Relaxed crystal structures

Cd2PdO4 (Pbam), relaxed in r2SCAN:
{"group": "Pbam", "cell": {"a": 5.562, "b": 9.74, "c": 3.12}, "sites": [["Cd", "4g", 0.0627, 0.3223, 0], ["Pd", "2b", 0, 0, 0.5], ["O", "4g", 0.2239, 0.039, 0], ["O", "4h", 0.1344, 0.8093, 0.5]]}

Ca2IrO4 (Pbam), relaxed in r2SCAN:
{"group": "Pbam", "cell": {"a": 5.676, "b": 9.431, "c": 3.245}, "sites": [["Ca", "4g", 0.0791, 0.3174, 0], ["Ir", "2b", 0, 0, 0.5], ["O", "4g", 0.2099, 0.0472, 0], ["O", "4h", 0.1338, 0.8028, 0.5]]}

Cd2TcO4 (Pbam), relaxed in r2SCAN:
{"group": "Pbam", "cell": {"a": 5.535, "b": 9.935, "c": 3.136}, "sites": [["Cd", "4g", 0.0549, 0.323, 0], ["Tc", "2b", 0, 0, 0.5], ["O", "4g", 0.2262, 0.0402, 0], ["O", "4h", 0.1377, 0.8121, 0.5]]}

Na2RuO4 (P-62m), relaxed in r2SCAN:
{"group": "P-62m", "cell": {"a": 5.278, "c": 3.732}, "sites": [["Ru", "1a", 0, 0, 0], ["O", "1b", 0, 0, 0.5], ["O", "3f", 0.34, 0, 0], ["Na", "2d", "1/3", "2/3", 0.5]]}

Cs2OsO4 (P-62m), relaxed in r2SCAN:
{"group": "P-62m", "cell": {"a": 6.483, "c": 3.877}, "sites": [["Os", "1a", 0, 0, 0], ["O", "1b", 0, 0, 0.5], ["O", "3f", 0.2786, 0, 0], ["Cs", "2d", "1/3", "2/3", 0.5]]}

Rb2OsO4 (Amm2), relaxed in r2SCAN:
{"group": "Amm2", "cell": {"a": 7.643, "b": 10.597, "c": 6.133}, "sites": [["Rb", "4d", 0, 0.16, 0.474], ["Rb", "4e", 0.5, 0.1721, 0.5346], ["Os", "4c", 0.2493, 0, 0], ["O", "2a", 0, 0, 0.0784], ["O", "2b", 0.5, 0, 0.9298], ["O", "8f", 0.228, 0.1464, 0.8536], ["O", "4c", 0.2912, 0, 0.2879]]}

Mg2ReO4 (Imm2), relaxed in r2SCAN:
{"group": "Imm2", "cell": {"a": 5.68, "b": 6.078, "c": 8.817}, "sites": [["Mg", "2a", 0, 0, 0], ["Mg", "2b", 0, 0.5, 0.2321], ["Mg", "4d", 0, 0.2435, 0.5999], ["Re", "4c", 0.2835, 0, 0.3562], ["O", "4c", 0.2453, 0, 0.5832], ["O", "4c", 0.2705, 0, 0.1291], ["O", "4d", 0, 0.2219, 0.3616], ["O", "4d", 0, 0.2366, 0.8454]]}

Al2CrO4 (Imma), relaxed in r2SCAN:
{"group": "Imma", "cell": {"a": 5.549, "b": 5.707, "c": 8.588}, "sites": [["Al", "4a", 0, 0, 0], ["Al", "4e", 0, 0.25, 0.6402], ["Cr", "4c", 0.25, 0.25, 0.25], ["O", "8h", 0, 0.002, 0.7712], ["O", "8i", 0.2346, 0.25, 0.9824]]}

K2OsO4 (Amm2), relaxed in r2SCAN:
{"group": "Amm2", "cell": {"a": 7.576, "b": 10.077, "c": 5.86}, "sites": [["K", "4d", 0, 0.1599, 0.47], ["K", "4e", 0.5, 0.1723, 0.5294], ["Os", "4c", 0.2491, 0, -0.0074], ["O", "2a", 0, 0, 0.0822], ["O", "2b", 0.5, 0, 0.9127], ["O", "8f", 0.2266, 0.1538, 0.8391], ["O", "4c", 0.2941, 0, 0.293]]}

K2OsO4 (I4/mmm), relaxed in r2SCAN:
{"group": "I4/mmm", "cell": {"a": 3.854, "c": 13.451}, "sites": [["Os", "2a", 0, 0, 0], ["K", "4e", 0, 0, 0.3441], ["O", "4c", 0, 0.5, 0], ["O", "4e", 0, 0, 0.1394]]}

Zn2TcO4 (Imm2), relaxed in r2SCAN:
{"group": "Imm2", "cell": {"a": 5.731, "b": 6.012, "c": 8.896}, "sites": [["Zn", "2a", 0, 0, 0], ["Zn", "2b", 0, 0.5, 0.2242], ["Zn", "4d", 0, 0.2459, 0.5921], ["Tc", "4c", 0.2778, 0, 0.3521], ["O", "4c", 0.246, 0, 0.576], ["O", "4c", 0.2707, 0, 0.1274], ["O", "4d", 0, 0.2233, 0.3519], ["O", "4d", 0, 0.2426, 0.8489]]}
